Relaxed surfaces of HgCrO4 (C2/c)

Miller indices refer to the conventional cell with roughly a = 5.7 Å, b = 9.1 Å, c = 7.2 Å, beta = 96.9°. A slab's termination, or an adsorbate's site, needn't be the most stable one. Unless it was free, the lattice is the bulk crystal's, which may come from another functional.

A (11-2) slab (12 Cr, 12 Hg and 48 O atoms), relaxed in r2SCAN+U:
72
Lattice="10.761 0 0 0.2753 11.4951 0 0 0 23.9576" pbc="T T F"
O 0.708 6.468 7.129
O 6.122 6.422 7.159
O 3.879 5.588 8.317
O 9.247 5.61 8.318
O 5.134 2.384 8.446
O 1.061 11.414 8.408
O 6.449 11.405 8.403
O 10.514 2.405 8.461
Cr 10.818 6.2 8.532
Cr 5.444 6.183 8.553
Hg 8.413 3.862 8.947
Hg 3.041 3.846 8.956
Hg 0.522 9.568 8.968
Hg 5.897 9.562 8.958
Cr 0.655 1.379 9.28
Cr 6.046 1.372 9.27
O 0.925 5.131 9.354
O 6.298 5.128 9.411
O 2.21 2.046 9.528
O 7.598 2.047 9.508
O 5.387 7.677 9.454
O 10.782 7.679 9.458
O 3.731 10.284 10.143
O 9.114 10.297 10.128
O 5.398 1.096 10.704
O 10.765 1.099 10.711
O 3.773 3.762 11.435
O 9.137 3.765 11.436
O 1.547 9.403 11.382
O 6.929 9.39 11.353
O 2.842 6.262 11.61
O 8.228 6.273 11.637
Cr 3.128 9.976 11.59
Cr 8.505 9.979 11.571
Hg 3.298 1.83 11.981
Hg 8.662 1.832 11.982
Hg 0.736 7.578 11.987
Hg 6.115 7.578 11.982
O 9.39 8.893 12.337
Cr 3.722 5.177 12.384
Cr 9.111 5.176 12.39
O 4.005 8.881 12.354
O 3.104 11.394 12.536
O 8.46 11.393 12.521
O 5.296 5.765 12.611
O 10.692 5.753 12.596
O 1.183 2.566 13.251
O 6.567 2.565 13.257
O 3.103 4.859 13.822
O 8.516 4.857 13.838
O 9.737 1.617 14.431
O 4.365 1.62 14.456
O 1.469 7.477 14.52
O 6.837 7.484 14.508
O 0.553 10.021 14.592
O 5.925 10.03 14.603
Cr 0.531 2.284 14.681
Cr 5.92 2.289 14.693
Hg 0.954 5.589 15.005
Hg 6.344 5.596 15.004
Hg 3.816 11.308 15.024
Hg 9.195 11.304 15.001
Cr 1.417 8.962 15.433
Cr 6.796 8.966 15.429
O 1.433 1.258 15.502
O 6.828 1.274 15.516
O 0.397 3.744 15.554
O 5.798 3.751 15.561
O 8.366 9.561 15.642
O 2.982 9.561 15.661
O 0.752 8.703 16.831
O 6.148 8.706 16.833

A (11-2) slab with H2O added as an adsorbate (12 Cr, 2 H, 12 Hg and 49 O atoms), relaxed in r2SCAN+U with the first 22 atoms held:
75
Lattice="10.761 0 0 0.2753 11.4951 0 0 0 23.9576" pbc="T T F"
O 0.752 6.409 5.917
O 6.141 6.413 5.92
O 3.881 5.598 7.066
O 9.258 5.595 7.073
O 1.054 11.413 7.139
O 5.133 2.396 7.201
O 10.498 2.396 7.202
O 6.452 11.413 7.157
Cr 5.449 6.185 7.31
Cr 10.827 6.182 7.31
Hg 3.032 3.859 7.689
Hg 8.408 3.86 7.713
Hg 0.517 9.567 7.705
Hg 5.904 9.569 7.712
Cr 0.655 1.378 8.012
Cr 6.038 1.38 8.027
O 2.209 2.05 8.24
O 0.911 5.129 8.178
O 6.29 5.133 8.18
O 5.395 7.682 8.203
O 10.777 7.68 8.202
O 7.587 2.054 8.278
O 9.089 10.267 8.785
O 3.792 10.442 8.856
O 5.387 1.113 9.455
O 10.784 1.104 9.459
O 1.617 9.431 9.973
O 6.98 9.284 10.072
O 3.642 3.7 10.196
Cr 8.534 9.925 10.244
O 9.272 3.765 10.259
Cr 3.162 10.032 10.267
O 2.822 6.25 10.361
O 8.369 6.253 10.436
Hg 8.687 1.803 10.692
Hg 6.136 7.499 10.693
Hg 0.806 7.587 10.728
Hg 3.194 1.811 10.789
O 4.055 8.918 10.976
O 9.494 8.888 11.003
Cr 3.737 5.153 11.094
O 5.35 5.652 11.175
O 8.416 11.337 11.169
Cr 9.155 5.132 11.252
O 3.052 11.392 11.315
O 10.714 5.786 11.679
O 6.611 2.471 12.036
O 0.994 2.873 12.441
O 8.386 4.767 12.589
O 3.257 4.914 12.585
O 1.735 7.87 12.867
O 9.613 1.363 12.994
O 4.39 1.511 13.179
O 6.598 7.327 13.24
O 5.867 9.921 13.219
Cr 5.946 2.155 13.455
O 0.563 10.223 13.489
Cr 0.214 2.133 13.631
Hg 0.887 5.534 13.563
Hg 9.033 11.058 13.653
Hg 6.16 5.453 13.788
Hg 3.854 11.242 13.845
H 1.122 11.488 14.011
Cr 6.625 8.831 14.122
Cr 1.484 8.969 14.078
O 6.832 1.1 14.259
O 1.191 0.901 14.353
O 5.808 3.579 14.374
O 8.223 9.325 14.368
O 10.563 3.189 14.733
O 2.949 9.624 14.65
O 1.8 5.305 15.302
O 0.742 8.256 15.264
O 5.91 8.673 15.507
H 1.212 4.733 15.812

A (11-2) slab with H2O added as an adsorbate (12 Cr, 2 H, 12 Hg and 49 O atoms), relaxed in r2SCAN+U with the first 22 atoms held:
75
Lattice="10.761 0 0 0.2753 11.4951 0 0 0 23.9576" pbc="T T F"
O 0.752 6.409 5.917
O 6.141 6.413 5.92
O 3.881 5.598 7.066
O 9.258 5.595 7.073
O 1.054 11.413 7.139
O 5.133 2.396 7.201
O 10.498 2.396 7.202
O 6.452 11.413 7.157
Cr 5.449 6.185 7.31
Cr 10.827 6.182 7.31
Hg 3.032 3.859 7.689
Hg 8.408 3.86 7.713
Hg 0.517 9.567 7.705
Hg 5.904 9.569 7.712
Cr 0.655 1.378 8.012
Cr 6.038 1.38 8.027
O 2.209 2.05 8.24
O 0.911 5.129 8.178
O 6.29 5.133 8.18
O 5.395 7.682 8.203
O 10.777 7.68 8.202
O 7.587 2.054 8.278
O 3.75 10.254 8.916
O 9.127 10.288 8.89
O 5.38 1.098 9.455
O 10.78 1.1 9.451
O 1.541 9.375 10.114
O 6.928 9.408 10.106
O 3.775 3.763 10.168
O 9.167 3.785 10.204
O 2.849 6.271 10.293
Cr 8.506 9.988 10.332
O 8.233 6.285 10.356
Cr 3.116 9.963 10.352
Hg 3.29 1.831 10.725
Hg 8.679 1.85 10.735
Hg 0.722 7.574 10.737
Hg 6.12 7.593 10.729
Cr 3.713 5.191 11.091
O 9.374 8.9 11.114
Cr 9.097 5.201 11.15
O 3.981 8.885 11.155
O 3.06 11.394 11.27
O 8.472 11.409 11.268
O 5.28 5.79 11.352
O 10.67 5.798 11.42
O 1.209 2.577 12.025
O 6.588 2.574 11.988
O 3.065 4.897 12.521
O 8.446 4.887 12.57
O 4.371 1.608 13.144
O 9.761 1.61 13.184
O 6.879 7.525 13.239
O 0.58 10.003 13.244
O 5.979 10.06 13.197
O 1.563 7.471 13.344
Cr 0.545 2.29 13.449
Cr 5.927 2.283 13.415
Hg 0.974 5.589 13.803
Hg 6.232 5.634 13.759
Hg 3.833 11.321 13.755
Hg 9.199 11.318 13.764
H 3.567 7.071 14.016
Cr 6.788 9.013 14.103
O 6.829 1.261 14.241
Cr 1.414 9.001 14.173
O 1.448 1.273 14.277
O 0.386 3.746 14.323
O 5.777 3.723 14.287
O 2.977 9.608 14.443
O 8.343 9.601 14.425
O 4.125 6.75 14.74
H 4.445 7.557 15.173
O 0.681 8.81 15.547
O 6.011 8.773 15.462

A (11-2) slab with NH3 added as an adsorbate (12 Cr, 3 H, 12 Hg, 1 N and 48 O atoms), relaxed in r2SCAN+U with the first 22 atoms held:
76
Lattice="10.761 0 0 0.2753 11.4951 0 0 0 23.9576" pbc="T T F"
O 0.752 6.409 5.917
O 6.141 6.413 5.92
O 3.881 5.598 7.066
O 9.258 5.595 7.073
O 1.054 11.413 7.139
O 5.133 2.396 7.201
O 10.498 2.396 7.202
O 6.452 11.413 7.157
Cr 5.449 6.185 7.31
Cr 10.827 6.182 7.31
Hg 3.032 3.859 7.689
Hg 8.408 3.86 7.713
Hg 0.517 9.567 7.705
Hg 5.904 9.569 7.712
Cr 0.655 1.378 8.012
Cr 6.038 1.38 8.027
O 2.209 2.05 8.24
O 0.911 5.129 8.178
O 6.29 5.133 8.18
O 5.395 7.682 8.203
O 10.777 7.68 8.202
O 7.587 2.054 8.278
O 9.119 10.279 8.869
O 3.774 10.347 8.96
O 5.385 1.106 9.459
O 10.781 1.092 9.452
O 1.575 9.447 10.146
O 6.94 9.372 10.102
O 9.115 3.745 10.172
O 3.729 3.773 10.17
O 2.858 6.294 10.312
O 8.229 6.264 10.331
Cr 8.517 9.952 10.314
Cr 3.158 9.985 10.388
Hg 8.685 1.801 10.715
Hg 6.129 7.54 10.695
Hg 0.761 7.589 10.712
Hg 3.322 1.829 10.77
Cr 3.702 5.193 11.108
Cr 9.125 5.177 11.09
O 4.012 8.84 11.092
O 9.399 8.855 11.066
O 10.715 5.714 11.21
O 8.487 11.361 11.274
O 5.289 5.747 11.35
O 3.182 11.373 11.413
O 1.185 2.546 11.986
O 6.73 2.619 12.024
O 3.059 4.907 12.54
O 8.579 4.923 12.576
O 4.419 1.825 13.059
O 9.755 1.62 13.189
O 1.135 7.434 13.18
O 6.806 7.514 13.239
O 5.834 10.028 13.175
Cr 0.561 2.236 13.422
Cr 5.962 2.347 13.401
O 0.37 10.04 13.358
Hg 0.826 5.535 13.72
Hg 6.366 5.615 13.734
Hg 3.771 11.296 13.718
Hg 9.125 11.328 13.743
Cr 1.211 8.903 14.147
Cr 6.652 9.009 14.105
O 1.471 1.175 14.203
O 6.715 1.213 14.271
O 0.478 3.666 14.345
O 5.885 3.779 14.342
O 2.785 9.375 14.265
O 8.172 9.641 14.431
O 5.881 8.804 15.474
O 0.613 8.646 15.583
H 5.234 0.568 15.743
N 4.394 0.002 15.82
H 4.925 10.56 16.124
H 3.739 0.419 16.468

A (11-2) slab with NH3 added as an adsorbate (12 Cr, 3 H, 12 Hg, 1 N and 48 O atoms), relaxed in r2SCAN+U with the first 22 atoms held:
76
Lattice="10.761 0 0 0.2753 11.4951 0 0 0 23.9576" pbc="T T F"
O 0.752 6.409 5.917
O 6.141 6.413 5.92
O 3.881 5.598 7.066
O 9.258 5.595 7.073
O 1.054 11.413 7.139
O 5.133 2.396 7.201
O 10.498 2.396 7.202
O 6.452 11.413 7.157
Cr 5.449 6.185 7.31
Cr 10.827 6.182 7.31
Hg 3.032 3.859 7.689
Hg 8.408 3.86 7.713
Hg 0.517 9.567 7.705
Hg 5.904 9.569 7.712
Cr 0.655 1.378 8.012
Cr 6.038 1.38 8.027
O 2.209 2.05 8.24
O 0.911 5.129 8.178
O 6.29 5.133 8.18
O 5.395 7.682 8.203
O 10.777 7.68 8.202
O 7.587 2.054 8.278
O 9.086 10.236 8.805
O 3.767 10.385 8.845
O 5.378 1.11 9.451
O 10.783 1.1 9.457
O 1.597 9.422 10.028
O 6.961 9.229 10.054
O 9.362 3.744 10.243
O 3.629 3.77 10.214
O 8.419 6.237 10.341
Cr 3.156 10.024 10.277
Cr 8.471 9.962 10.255
O 2.818 6.301 10.6
Hg 8.71 1.798 10.658
Hg 6.144 7.464 10.715
Hg 3.239 1.843 10.76
Hg 0.778 7.682 10.907
O 4.053 8.932 11.017
O 9.455 9.039 11.145
O 8.224 11.409 11.065
Cr 9.204 5.139 11.186
Cr 3.746 5.151 11.216
O 5.364 5.655 11.283
O 3.076 11.413 11.273
O 10.748 5.806 11.651
O 6.688 2.595 11.895
O 1.191 2.705 12.32
O 10.278 0.598 12.521
O 8.423 4.794 12.522
O 3.307 4.807 12.703
O 4.582 1.461 13.092
O 1.128 8.138 13.2
O 6.161 9.88 13.187
Cr 6.135 2.131 13.327
O 6.726 7.265 13.287
Cr 0.4 1.783 13.361
Hg 9.462 10.67 13.52
Hg 0.754 5.425 13.609
Hg 4.068 11.166 13.689
Hg 6.312 5.38 13.824
O 7.122 1.069 13.969
Cr 6.828 8.775 14.138
O 10.159 2.664 14.196
O 3.297 9.429 14.337
O 1.535 0.969 14.399
O 5.997 3.484 14.364
O 8.452 9.182 14.427
Cr 1.694 8.899 14.557
H 1.114 0.14 14.799
O 0.742 10.198 14.915
H 2.246 4.503 15.334
N 1.321 4.911 15.468
O 6.079 8.693 15.512
O 1.687 7.868 15.756
H 1.496 5.81 15.922

A (11-2) slab with NH3 added as an adsorbate (12 Cr, 3 H, 12 Hg, 1 N and 48 O atoms), relaxed in r2SCAN+U with the first 22 atoms held:
76
Lattice="10.761 0 0 0.2753 11.4951 0 0 0 23.9576" pbc="T T F"
O 0.752 6.409 5.917
O 6.141 6.413 5.92
O 3.881 5.598 7.066
O 9.258 5.595 7.073
O 1.054 11.413 7.139
O 5.133 2.396 7.201
O 10.498 2.396 7.202
O 6.452 11.413 7.157
Cr 5.449 6.185 7.31
Cr 10.827 6.182 7.31
Hg 3.032 3.859 7.689
Hg 8.408 3.86 7.713
Hg 0.517 9.567 7.705
Hg 5.904 9.569 7.712
Cr 0.655 1.378 8.012
Cr 6.038 1.38 8.027
O 2.209 2.05 8.24
O 0.911 5.129 8.178
O 6.29 5.133 8.18
O 5.395 7.682 8.203
O 10.777 7.68 8.202
O 7.587 2.054 8.278
O 9.119 10.282 8.873
O 3.774 10.347 8.958
O 5.384 1.107 9.459
O 10.781 1.094 9.451
O 1.575 9.447 10.143
O 6.942 9.368 10.1
O 9.109 3.737 10.17
O 3.72 3.777 10.172
O 2.851 6.301 10.313
O 8.223 6.257 10.333
Cr 8.518 9.95 10.316
Cr 3.157 9.986 10.386
Hg 8.678 1.795 10.716
Hg 6.125 7.539 10.696
Hg 0.754 7.589 10.709
Hg 3.318 1.832 10.77
Cr 3.69 5.198 11.111
Cr 9.121 5.17 11.089
O 4.01 8.84 11.091
O 9.402 8.851 11.063
O 10.71 5.707 11.205
O 8.487 11.356 11.28
O 5.275 5.753 11.362
O 3.181 11.376 11.409
O 1.172 2.54 11.987
O 6.721 2.622 12.027
O 3.038 4.912 12.539
O 8.579 4.913 12.576
O 4.411 1.83 13.06
O 9.744 1.617 13.196
O 1.104 7.434 13.174
O 6.831 7.521 13.23
O 5.832 10.026 13.183
Cr 0.55 2.231 13.423
Cr 5.951 2.358 13.403
O 0.348 10.042 13.366
Hg 0.803 5.531 13.713
Hg 6.375 5.624 13.729
Hg 3.762 11.304 13.727
Hg 9.106 11.331 13.761
Cr 1.2 8.902 14.137
Cr 6.649 9.004 14.111
O 1.463 1.171 14.203
O 2.777 9.371 14.225
O 6.707 1.228 14.278
O 0.47 3.662 14.346
O 5.869 3.793 14.338
O 8.157 9.65 14.47
O 5.864 8.769 15.466
O 0.628 8.647 15.584
H 5.285 0.467 15.734
N 4.675 11.472 15.828
H 4.852 10.52 16.14
H 3.796 0.459 16.481

A (11-2) slab with NH3 added as an adsorbate (12 Cr, 3 H, 12 Hg, 1 N and 48 O atoms), relaxed in r2SCAN+U with the first 22 atoms held:
76
Lattice="10.761 0 0 0.2753 11.4951 0 0 0 23.9576" pbc="T T F"
O 0.752 6.409 5.917
O 6.141 6.413 5.92
O 3.881 5.598 7.066
O 9.258 5.595 7.073
O 1.054 11.413 7.139
O 5.133 2.396 7.201
O 10.498 2.396 7.202
O 6.452 11.413 7.157
Cr 5.449 6.185 7.31
Cr 10.827 6.182 7.31
Hg 3.032 3.859 7.689
Hg 8.408 3.86 7.713
Hg 0.517 9.567 7.705
Hg 5.904 9.569 7.712
Cr 0.655 1.378 8.012
Cr 6.038 1.38 8.027
O 2.209 2.05 8.24
O 0.911 5.129 8.178
O 6.29 5.133 8.18
O 5.395 7.682 8.203
O 10.777 7.68 8.202
O 7.587 2.054 8.278
O 3.744 10.257 8.901
O 9.122 10.288 8.854
O 5.379 1.097 9.454
O 10.778 1.103 9.451
O 1.545 9.367 10.106
O 6.926 9.42 10.083
O 3.773 3.767 10.192
O 9.149 3.802 10.207
O 2.817 6.258 10.347
O 8.2 6.29 10.319
Cr 3.117 9.959 10.339
Cr 8.509 9.985 10.3
Hg 3.311 1.823 10.738
Hg 8.67 1.852 10.719
Hg 0.704 7.575 10.738
Hg 6.112 7.608 10.734
Cr 3.702 5.183 11.129
Cr 9.044 5.216 11.144
O 3.992 8.883 11.138
O 9.375 8.888 11.075
O 8.49 11.397 11.242
O 3.061 11.385 11.261
O 5.263 5.798 11.375
O 10.61 5.817 11.444
O 6.614 2.526 11.959
O 1.238 2.602 12.009
O 3.076 4.873 12.569
O 8.354 4.908 12.553
O 4.399 1.551 13.132
O 9.795 1.591 13.127
O 6.959 7.558 13.149
O 0.649 9.981 13.241
O 6.056 10.08 13.207
O 1.56 7.429 13.338
Cr 5.969 2.214 13.395
Cr 0.566 2.28 13.42
Hg 6.219 5.633 13.728
Hg 3.891 11.253 13.735
Hg 9.256 11.295 13.72
Hg 0.915 5.565 13.765
Cr 6.884 9.001 14.06
O 6.879 1.185 14.207
O 1.475 1.265 14.241
Cr 1.466 8.962 14.165
O 5.837 3.632 14.272
O 0.368 3.722 14.319
H 3.634 6.774 14.253
O 3.042 9.535 14.423
O 8.453 9.563 14.384
N 4.342 6.502 14.927
O 6.142 8.709 15.431
H 3.965 5.792 15.542
H 4.616 7.324 15.457
O 0.744 8.787 15.549

A (11-2) slab (12 Cr, 12 Hg and 48 O atoms), relaxed in r2SCAN+U with the first 22 atoms held:
72
Lattice="10.761 0 0 0.2753 11.4951 0 0 0 23.9576" pbc="T T F"
O 0.752 6.409 5.917
O 6.141 6.413 5.92
O 3.881 5.598 7.066
O 9.258 5.595 7.073
O 1.054 11.413 7.139
O 5.133 2.396 7.201
O 10.498 2.396 7.202
O 6.452 11.413 7.157
Cr 5.449 6.185 7.31
Cr 10.827 6.182 7.31
Hg 3.032 3.859 7.689
Hg 8.408 3.86 7.713
Hg 0.517 9.567 7.705
Hg 5.904 9.569 7.712
Cr 0.655 1.378 8.012
Cr 6.038 1.38 8.027
O 2.209 2.05 8.24
O 0.911 5.129 8.178
O 6.29 5.133 8.18
O 5.395 7.682 8.203
O 10.777 7.68 8.202
O 7.587 2.054 8.278
O 3.733 10.293 8.874
O 9.118 10.29 8.885
O 5.383 1.099 9.456
O 10.781 1.097 9.451
O 1.552 9.392 10.106
O 6.936 9.389 10.114
O 3.76 3.763 10.18
O 9.158 3.757 10.194
Cr 3.128 9.98 10.319
Cr 8.512 9.975 10.329
O 2.857 6.274 10.356
O 8.239 6.263 10.366
Hg 3.281 1.833 10.723
Hg 8.681 1.825 10.735
Hg 0.743 7.577 10.731
Hg 6.122 7.573 10.729
Cr 3.729 5.18 11.126
Cr 9.119 5.176 11.137
O 4.012 8.892 11.084
O 9.395 8.887 11.094
O 5.308 5.758 11.349
O 3.088 11.395 11.267
O 8.475 11.391 11.277
O 10.696 5.761 11.354
O 1.184 2.563 12.007
O 6.575 2.563 12.005
O 3.114 4.872 12.567
O 8.51 4.868 12.582
O 4.373 1.607 13.189
O 9.75 1.606 13.204
O 1.46 7.474 13.264
O 6.848 7.473 13.26
O 0.564 10.025 13.299
O 5.95 10.023 13.275
Cr 0.542 2.28 13.443
Cr 5.924 2.28 13.437
Hg 0.954 5.585 13.756
Hg 6.338 5.586 13.751
Hg 3.829 11.295 13.75
Hg 9.204 11.295 13.766
Cr 1.415 8.97 14.157
Cr 6.788 8.971 14.151
O 1.455 1.261 14.257
O 6.832 1.262 14.258
O 0.414 3.739 14.316
O 5.788 3.741 14.308
O 2.986 9.557 14.385
O 8.353 9.561 14.407
O 6.086 8.745 15.537
O 0.737 8.741 15.554
